Relaxed structures: Mg6Ga3Si2Ge

Biaxial strain was applied to Mg6Ga3Si2Ge in the (001) plane. Positive strain is tensile. Indices refer to the conventional cell of the ordered crystal (C2). The atoms and the rest of the lattice relaxed, so that the only stress is the imposed one.

Mg6Ga3Si2Ge (C2), relaxed in r2SCAN (our DFT code):
{"group": "C2", "cell": {"a": 8.898, "b": 9.557, "c": 5.679, "beta": 106.05}, "sites": [["Ga", "2a", 0, 0.9512, 0], ["Ga", "4c", 0.1677, 0.4494, 0.3309], ["Ge", "2b", 0, 0.613, 0.5], ["Mg", "2a", 0, 0.6681, 0], ["Mg", "2b", 0, 0.8957, 0.5], ["Mg", "4c", 0.1645, 0.1674, 0.3338], ["Mg", "4c", 0.167, 0.3911, 0.8314], ["Si", "4c", 0.1673, 0.1078, 0.8344]]}

Mg6Ga3Si2Ge (C2), relaxed in r2SCAN+SOC (our DFT code):
{"group": "C2", "cell": {"a": 8.899, "b": 9.554, "c": 5.679, "beta": 106.04}, "sites": [["Ga", "2a", 0, 0.9512, 0], ["Ga", "4c", 0.1677, 0.4494, 0.3308], ["Ge", "2b", 0, 0.6129, 0.5], ["Mg", "2a", 0, 0.6681, 0], ["Mg", "2b", 0, 0.8958, 0.5], ["Mg", "4c", 0.1645, 0.1674, 0.3339], ["Mg", "4c", 0.167, 0.3912, 0.8314], ["Si", "4c", 0.1673, 0.1078, 0.8345]]}

Mg6Ga3Si2Ge (C2), relaxed in HISS (our DFT code):
{"group": "C2", "cell": {"a": 8.902, "b": 9.576, "c": 5.685, "beta": 105.88}, "sites": [["Ga", "2b", 0, 0.619, 0.5], ["Ga", "4c", 0.1675, 0.1173, 0.8309], ["Ge", "2a", 0, 0.2785, 0], ["Mg", "2a", 0, 0.5612, 0], ["Mg", "2b", 0, 0.3361, 0.5], ["Mg", "4c", 0.1642, 0.8352, 0.834], ["Mg", "4c", 0.1673, 0.0562, 0.3316], ["Si", "4c", 0.1672, 0.7737, 0.3344]]}

Mg6Ga3Si2Ge (C2), -0.8% biaxial strain in the (001) plane, relaxed in r2SCAN (our DFT code):
{"group": "C2", "cell": {"a": 8.826, "b": 9.481, "c": 5.708, "beta": 106.13}, "sites": [["Ga", "2a", 0, 0.9508, 0], ["Ga", "4c", 0.1676, 0.4491, 0.3307], ["Ge", "2b", 0, 0.6133, 0.5], ["Mg", "2a", 0, 0.6677, 0], ["Mg", "2b", 0, 0.8961, 0.5], ["Mg", "4c", 0.1646, 0.167, 0.334], ["Mg", "4c", 0.167, 0.3916, 0.8314], ["Si", "4c", 0.1673, 0.1082, 0.8345]]}

Mg6Ga3Si2Ge (C2), -0.8% biaxial strain in the (001) plane, relaxed in PBEsol (our DFT code):
{"group": "C2", "cell": {"a": 8.775, "b": 9.535, "c": 5.683, "beta": 106.23}, "sites": [["Ga", "2a", 0, 0.9505, 0], ["Ga", "4c", 0.1674, 0.4486, 0.3306], ["Ge", "2b", 0, 0.6139, 0.5], ["Mg", "2a", 0, 0.6688, 0], ["Mg", "2b", 0, 0.8957, 0.5], ["Mg", "4c", 0.1639, 0.1679, 0.3342], ["Mg", "4c", 0.167, 0.3904, 0.8311], ["Si", "4c", 0.1677, 0.1085, 0.8352]]}

Mg6Ga3Si2Ge (C2), -0.8% biaxial strain in the (001) plane, relaxed in BEEF-vdW (VASP):
{"group": "C2", "cell": {"a": 8.915, "b": 9.566, "c": 5.762, "beta": 106.31}, "sites": [["Ga", "2b", 0, 0.6154, 0.5], ["Ga", "4c", 0.1678, 0.1135, 0.8305], ["Ge", "2a", 0, 0.2832, 0], ["Mg", "2a", 0, 0.5659, 0], ["Mg", "2b", 0, 0.3323, 0.5], ["Mg", "4c", 0.1619, 0.8318, 0.8341], ["Mg", "4c", 0.1673, 0.0593, 0.3307], ["Si", "4c", 0.1679, 0.7769, 0.3358]]}

Mg6Ga3Si2Ge (C2), -0.8% biaxial strain in the (001) plane, relaxed in r2SCAN+SOC (our DFT code):
{"group": "C2", "cell": {"a": 8.828, "b": 9.477, "c": 5.707, "beta": 106.13}, "sites": [["Ga", "2a", 0, 0.9508, 0], ["Ga", "4c", 0.1676, 0.449, 0.3305], ["Ge", "2b", 0, 0.6132, 0.5], ["Mg", "2a", 0, 0.6677, 0], ["Mg", "2b", 0, 0.8961, 0.5], ["Mg", "4c", 0.1646, 0.1669, 0.3339], ["Mg", "4c", 0.167, 0.3917, 0.8313], ["Si", "4c", 0.1673, 0.1082, 0.8344]]}

Mg6Ga3Si2Ge (C2), -0.8% biaxial strain in the (001) plane, relaxed in HSE06 (our DFT code):
{"group": "C2", "cell": {"a": 8.856, "b": 9.524, "c": 5.727, "beta": 106.09}, "sites": [["Ga", "2b", 0, 0.6176, 0.5], ["Ga", "4c", 0.1674, 0.1159, 0.8307], ["Ge", "2a", 0, 0.2801, 0], ["Mg", "2a", 0, 0.5625, 0], ["Mg", "2b", 0, 0.335, 0.5], ["Mg", "4c", 0.164, 0.8342, 0.8341], ["Mg", "4c", 0.1673, 0.0572, 0.3315], ["Si", "4c", 0.1674, 0.7749, 0.3347]]}

Mg6Ga3Si2Ge (C2), -0.8% biaxial strain in the (001) plane, relaxed in HISS (our DFT code):
{"group": "C2", "cell": {"a": 8.83, "b": 9.498, "c": 5.714, "beta": 105.97}, "sites": [["Ga", "2b", 0, 0.6186, 0.5], ["Ga", "4c", 0.1674, 0.1169, 0.8307], ["Ge", "2a", 0, 0.2789, 0], ["Mg", "2a", 0, 0.5616, 0], ["Mg", "2b", 0, 0.3356, 0.5], ["Mg", "4c", 0.1642, 0.8347, 0.8339], ["Mg", "4c", 0.1672, 0.0567, 0.3315], ["Si", "4c", 0.1673, 0.7741, 0.3344]]}

Mg6Ga3Si2Ge (C2), -1.6% biaxial strain in the (001) plane, relaxed in r2SCAN (our DFT code):
{"group": "C2", "cell": {"a": 8.755, "b": 9.404, "c": 5.744, "beta": 106.23}, "sites": [["Ga", "2b", 0, 0.6172, 0.5], ["Ga", "4c", 0.1674, 0.1154, 0.8303], ["Ge", "2a", 0, 0.2802, 0], ["Mg", "2a", 0, 0.5633, 0], ["Mg", "2b", 0, 0.3339, 0.5], ["Mg", "4c", 0.1646, 0.8331, 0.834], ["Mg", "4c", 0.1671, 0.0588, 0.3314], ["Si", "4c", 0.1673, 0.7751, 0.3345]]}

Mg6Ga3Si2Ge (C2), -1.6% biaxial strain in the (001) plane, relaxed in PBEsol (our DFT code):
{"group": "C2", "cell": {"a": 8.704, "b": 9.458, "c": 5.715, "beta": 106.18}, "sites": [["Ga", "2b", 0, 0.6168, 0.5], ["Ga", "4c", 0.1673, 0.1151, 0.8306], ["Ge", "2a", 0, 0.281, 0], ["Mg", "2a", 0, 0.5629, 0], ["Mg", "2b", 0, 0.3349, 0.5], ["Mg", "4c", 0.1639, 0.8341, 0.834], ["Mg", "4c", 0.1671, 0.0575, 0.3311], ["Si", "4c", 0.1677, 0.7754, 0.3353]]}

Mg6Ga3Si2Ge (C2), -1.6% biaxial strain in the (001) plane, relaxed in BEEF-vdW (VASP):
{"group": "C2", "cell": {"a": 8.843, "b": 9.488, "c": 5.794, "beta": 106.34}, "sites": [["Ga", "2a", 0, 0.9485, 0], ["Ga", "4c", 0.1676, 0.4465, 0.33], ["Ge", "2b", 0, 0.6167, 0.5], ["Mg", "2a", 0, 0.6652, 0], ["Mg", "2b", 0, 0.8996, 0.5], ["Mg", "4c", 0.1622, 0.1646, 0.3342], ["Mg", "4c", 0.1674, 0.3931, 0.8305], ["Si", "4c", 0.1679, 0.1105, 0.8357]]}

Mg6Ga3Si2Ge (C2), -1.6% biaxial strain in the (001) plane, relaxed in r2SCAN+SOC (our DFT code):
{"group": "C2", "cell": {"a": 8.757, "b": 9.401, "c": 5.742, "beta": 106.25}, "sites": [["Ga", "2a", 0, 0.9506, 0], ["Ga", "4c", 0.1674, 0.4486, 0.3299], ["Ge", "2b", 0, 0.6135, 0.5], ["Mg", "2a", 0, 0.6673, 0], ["Mg", "2b", 0, 0.8966, 0.5], ["Mg", "4c", 0.1647, 0.1664, 0.3342], ["Mg", "4c", 0.1671, 0.3923, 0.8312], ["Si", "4c", 0.1673, 0.1086, 0.8343]]}

Mg6Ga3Si2Ge (C2), -1.6% biaxial strain in the (001) plane, relaxed in HSE06 (our DFT code):
{"group": "C2", "cell": {"a": 8.784, "b": 9.447, "c": 5.757, "beta": 106.16}, "sites": [["Ga", "2a", 0, 0.9506, 0], ["Ga", "4c", 0.1672, 0.4489, 0.3304], ["Ge", "2b", 0, 0.6137, 0.5], ["Mg", "2a", 0, 0.6678, 0], ["Mg", "2b", 0, 0.8963, 0.5], ["Mg", "4c", 0.1641, 0.167, 0.3341], ["Mg", "4c", 0.1673, 0.3911, 0.8315], ["Si", "4c", 0.1674, 0.1086, 0.8347]]}

Mg6Ga3Si2Ge (C2), -1.6% biaxial strain in the (001) plane, relaxed in HISS (our DFT code):
{"group": "C2", "cell": {"a": 8.759, "b": 9.422, "c": 5.742, "beta": 106.05}, "sites": [["Ga", "2b", 0, 0.6183, 0.5], ["Ga", "4c", 0.1672, 0.1164, 0.8302], ["Ge", "2a", 0, 0.2792, 0], ["Mg", "2a", 0, 0.562, 0], ["Mg", "2b", 0, 0.3352, 0.5], ["Mg", "4c", 0.1643, 0.8342, 0.8343], ["Mg", "4c", 0.1673, 0.0573, 0.3315], ["Si", "4c", 0.1673, 0.7745, 0.3343]]}

Mg6Ga3Si2Ge (C2), -2.4% biaxial strain in the (001) plane, relaxed in r2SCAN (our DFT code):
{"group": "C2", "cell": {"a": 8.684, "b": 9.328, "c": 5.794, "beta": 106.43}, "sites": [["Ga", "2a", 0, 0.9504, 0], ["Ga", "4c", 0.1672, 0.4484, 0.3295], ["Ge", "2b", 0, 0.6136, 0.5], ["Mg", "2a", 0, 0.6668, 0], ["Mg", "2b", 0, 0.8971, 0.5], ["Mg", "4c", 0.1647, 0.1658, 0.3344], ["Mg", "4c", 0.1672, 0.3929, 0.8312], ["Si", "4c", 0.1673, 0.1088, 0.8343]]}

Mg6Ga3Si2Ge (C2), -2.4% biaxial strain in the (001) plane, relaxed in PBEsol (our DFT code):
{"group": "C2", "cell": {"a": 8.633, "b": 9.381, "c": 5.759, "beta": 106.26}, "sites": [["Ga", "2a", 0, 0.9499, 0], ["Ga", "4c", 0.1671, 0.4479, 0.3297], ["Ge", "2b", 0, 0.6144, 0.5], ["Mg", "2a", 0, 0.6677, 0], ["Mg", "2b", 0, 0.8966, 0.5], ["Mg", "4c", 0.1641, 0.1667, 0.3346], ["Mg", "4c", 0.1672, 0.3917, 0.8309], ["Si", "4c", 0.1677, 0.1092, 0.835]]}

Mg6Ga3Si2Ge (C2), -2.4% biaxial strain in the (001) plane, relaxed in BEEF-vdW (VASP):
{"group": "C2", "cell": {"a": 8.771, "b": 9.411, "c": 5.842, "beta": 106.46}, "sites": [["Ga", "2b", 0, 0.6149, 0.5], ["Ga", "4c", 0.1674, 0.1129, 0.8295], ["Ge", "2a", 0, 0.2836, 0], ["Mg", "2a", 0, 0.5669, 0], ["Mg", "2b", 0, 0.3313, 0.5], ["Mg", "4c", 0.1626, 0.8306, 0.8343], ["Mg", "4c", 0.1674, 0.0604, 0.3303], ["Si", "4c", 0.1679, 0.7774, 0.3355]]}

Mg6Ga3Si2Ge (C2), -2.4% biaxial strain in the (001) plane, relaxed in r2SCAN+SOC (our DFT code):
{"group": "C2", "cell": {"a": 8.686, "b": 9.325, "c": 5.794, "beta": 106.45}, "sites": [["Ga", "2a", 0, 0.9504, 0], ["Ga", "4c", 0.1672, 0.4484, 0.3295], ["Ge", "2b", 0, 0.6136, 0.5], ["Mg", "2a", 0, 0.6668, 0], ["Mg", "2b", 0, 0.8971, 0.5], ["Mg", "4c", 0.1648, 0.1658, 0.3343], ["Mg", "4c", 0.1672, 0.3929, 0.8312], ["Si", "4c", 0.1673, 0.1088, 0.8342]]}

Mg6Ga3Si2Ge (C2), -2.4% biaxial strain in the (001) plane, relaxed in HSE06 (our DFT code):
{"group": "C2", "cell": {"a": 8.713, "b": 9.37, "c": 5.807, "beta": 106.35}, "sites": [["Ga", "2b", 0, 0.6172, 0.5], ["Ga", "4c", 0.167, 0.1151, 0.8295], ["Ge", "2a", 0, 0.2805, 0], ["Mg", "2a", 0, 0.5635, 0], ["Mg", "2b", 0, 0.334, 0.5], ["Mg", "4c", 0.1642, 0.8329, 0.8345], ["Mg", "4c", 0.1675, 0.0586, 0.3312], ["Si", "4c", 0.1674, 0.7756, 0.3344]]}

Mg6Ga3Si2Ge (C2), -2.4% biaxial strain in the (001) plane, relaxed in HISS (our DFT code):
{"group": "C2", "cell": {"a": 8.688, "b": 9.345, "c": 5.792, "beta": 106.24}, "sites": [["Ga", "2b", 0, 0.618, 0.5], ["Ga", "4c", 0.1669, 0.1161, 0.8297], ["Ge", "2a", 0, 0.2794, 0], ["Mg", "2a", 0, 0.5627, 0], ["Mg", "2b", 0, 0.3346, 0.5], ["Mg", "4c", 0.1644, 0.8336, 0.8344], ["Mg", "4c", 0.1675, 0.0581, 0.3314], ["Si", "4c", 0.1673, 0.7747, 0.3342]]}

Mg6Ga3Si2Ge (C2), -2.4% biaxial strain in the (001) plane, other dimensions held, relaxed in r2SCAN (our DFT code):
{"group": "C2", "cell": {"a": 8.683, "b": 9.328, "c": 5.669, "beta": 105.68}, "sites": [["Ga", "2a", 0, 0.95, 0], ["Ga", "4c", 0.1674, 0.4482, 0.3303], ["Ge", "2b", 0, 0.6141, 0.5], ["Mg", "2a", 0, 0.6671, 0], ["Mg", "2b", 0, 0.8966, 0.5], ["Mg", "4c", 0.1647, 0.1663, 0.3341], ["Mg", "4c", 0.1671, 0.3923, 0.8313], ["Si", "4c", 0.1673, 0.1091, 0.8345]]}

Mg6Ga3Si2Ge (C2), -2.4% biaxial strain in the (001) plane, other dimensions held, relaxed in PBEsol (our DFT code):
{"group": "C2", "cell": {"a": 8.633, "b": 9.381, "c": 5.643, "beta": 105.85}, "sites": [["Ga", "2a", 0, 0.9496, 0], ["Ga", "4c", 0.1672, 0.4477, 0.3304], ["Ge", "2b", 0, 0.6148, 0.5], ["Mg", "2a", 0, 0.668, 0], ["Mg", "2b", 0, 0.8963, 0.5], ["Mg", "4c", 0.164, 0.1671, 0.3344], ["Mg", "4c", 0.1671, 0.3912, 0.831], ["Si", "4c", 0.1678, 0.1095, 0.8352]]}

Mg6Ga3Si2Ge (C2), -2.4% biaxial strain in the (001) plane, other dimensions held, relaxed in BEEF-vdW (VASP):
{"group": "C2", "cell": {"a": 8.771, "b": 9.411, "c": 5.722, "beta": 105.93}, "sites": [["Ga", "2b", 0, 0.6147, 0.5], ["Ga", "4c", 0.1676, 0.1128, 0.8304], ["Ge", "2a", 0, 0.2839, 0], ["Mg", "2a", 0, 0.5663, 0], ["Mg", "2b", 0, 0.3318, 0.5], ["Mg", "4c", 0.1624, 0.8311, 0.8342], ["Mg", "4c", 0.1673, 0.0599, 0.3308], ["Si", "4c", 0.168, 0.7776, 0.3358]]}

Mg6Ga3Si2Ge (C2), -2.4% biaxial strain in the (001) plane, other dimensions held, relaxed in r2SCAN+SOC (our DFT code):
{"group": "C2", "cell": {"a": 8.686, "b": 9.325, "c": 5.669, "beta": 105.67}, "sites": [["Ga", "2b", 0, 0.6167, 0.5], ["Ga", "4c", 0.1674, 0.1149, 0.8304], ["Ge", "2a", 0, 0.2807, 0], ["Mg", "2a", 0, 0.5633, 0], ["Mg", "2b", 0, 0.3337, 0.5], ["Mg", "4c", 0.1647, 0.8329, 0.8341], ["Mg", "4c", 0.1671, 0.0591, 0.3313], ["Si", "4c", 0.1673, 0.7757, 0.3345]]}

Mg6Ga3Si2Ge (C2), -2.4% biaxial strain in the (001) plane, other dimensions held, relaxed in HSE06 (our DFT code):
{"group": "C2", "cell": {"a": 8.713, "b": 9.37, "c": 5.689, "beta": 105.63}, "sites": [["Ga", "2a", 0, 0.9501, 0], ["Ga", "4c", 0.1673, 0.4483, 0.3304], ["Ge", "2b", 0, 0.6143, 0.5], ["Mg", "2a", 0, 0.6675, 0], ["Mg", "2b", 0, 0.8964, 0.5], ["Mg", "4c", 0.1641, 0.1667, 0.3341], ["Mg", "4c", 0.1673, 0.3914, 0.8314], ["Si", "4c", 0.1675, 0.1092, 0.8347]]}

Mg6Ga3Si2Ge (C2), -2.4% biaxial strain in the (001) plane, other dimensions held, relaxed in HISS (our DFT code):
{"group": "C2", "cell": {"a": 8.688, "b": 9.345, "c": 5.675, "beta": 105.49}, "sites": [["Ga", "2a", 0, 0.951, 0], ["Ga", "4c", 0.1672, 0.4493, 0.3305], ["Ge", "2b", 0, 0.6132, 0.5], ["Mg", "2a", 0, 0.668, 0], ["Mg", "2b", 0, 0.8956, 0.5], ["Mg", "4c", 0.1644, 0.1672, 0.3342], ["Mg", "4c", 0.1673, 0.391, 0.8316], ["Si", "4c", 0.1673, 0.1084, 0.8345]]}
